Relaxed structures: Fm-3m HfN(100) on Fd-3m TiW(100) [bcc (100)]

2 cells of HfN(100) on 1 of TiW(100), with [010] along [011]; the film is strained by −0.7% and −0.7% in the plane and +0.4% along its normal. The learned potential PET-MAD placed the film on the substrate, for up to three pairs of terminations. DFT then relaxed up to 6 Å on each side of the interface, with the rest of the substrate held and the rest of the film rigid, and the same atoms of each slab alone.

The interface (12 Hf, 12 N, 8 Ti and 8 W atoms), relaxed in r2SCAN+rVV10:
40
Lattice="4.4839 0 0 0 4.4839 0 0 0 38.4" pbc="T T F"
Ti 2.248 0.001 6.949
W 4.483 2.241 7.198
Ti 2.242 2.241 8.529
W 0 4.483 8.548
Ti 4.481 2.242 10.119
W 2.242 4.483 10.158
Ti 0 0 11.727
W 2.242 2.242 11.727
Ti 2.242 0.001 13.268
W 0 2.243 13.26
W 4.483 0.003 14.878
Ti 2.241 2.245 14.869
W 2.241 0.004 16.442
Ti 4.483 2.246 16.491
Ti 4.482 0.004 17.934
W 2.241 2.246 17.925
Hf 2.24 0.004 19.884
Hf 4.482 2.247 19.865
N 4.482 0.005 20.09
N 2.24 2.247 20.125
N 2.24 0.005 22.231
N 4.482 2.247 22.228
Hf 4.482 0.005 22.271
Hf 2.24 2.247 22.284
Hf 2.24 0.005 24.552
N 4.482 0.005 24.573
N 2.24 2.247 24.571
Hf 4.482 2.247 24.552
N 2.24 0.006 26.814
Hf 4.482 0.006 26.814
Hf 2.24 2.248 26.814
N 4.482 2.248 26.814
N 0 0.005 29.087
Hf 2.241 0.005 29.07
N 2.242 2.247 29.087
Hf 4.483 2.247 29.07
Hf 0.002 0.006 31.233
Hf 2.244 2.248 31.233
N 2.243 0.006 31.441
N 0.002 2.248 31.441

The strained slab of Fm-3m HfN(100) alone (12 Hf and 12 N atoms), relaxed in r2SCAN+rVV10:
24
Lattice="4.4839 0 0 0 4.4839 0 0 0 25.6" pbc="T T F"
N 4.479 0.009 7.108
N 2.237 2.251 7.108
Hf 2.237 0.009 7.282
Hf 4.479 2.251 7.282
N 2.238 0.01 9.373
N 4.479 2.251 9.373
Hf 4.479 0.01 9.485
Hf 2.238 2.251 9.486
Hf 2.238 0.01 11.622
Hf 4.48 2.252 11.622
N 4.48 0.01 11.745
N 2.238 2.252 11.745
N 2.239 0.011 13.926
Hf 4.48 0.011 13.926
Hf 2.239 2.252 13.926
N 4.48 2.252 13.926
Hf 2.239 0.01 16.182
N 4.482 0.01 16.199
N 2.24 2.252 16.199
Hf 4.481 2.252 16.182
Hf 0 0.011 18.345
Hf 2.242 2.253 18.345
N 2.241 0.011 18.553
N 4.483 2.253 18.553
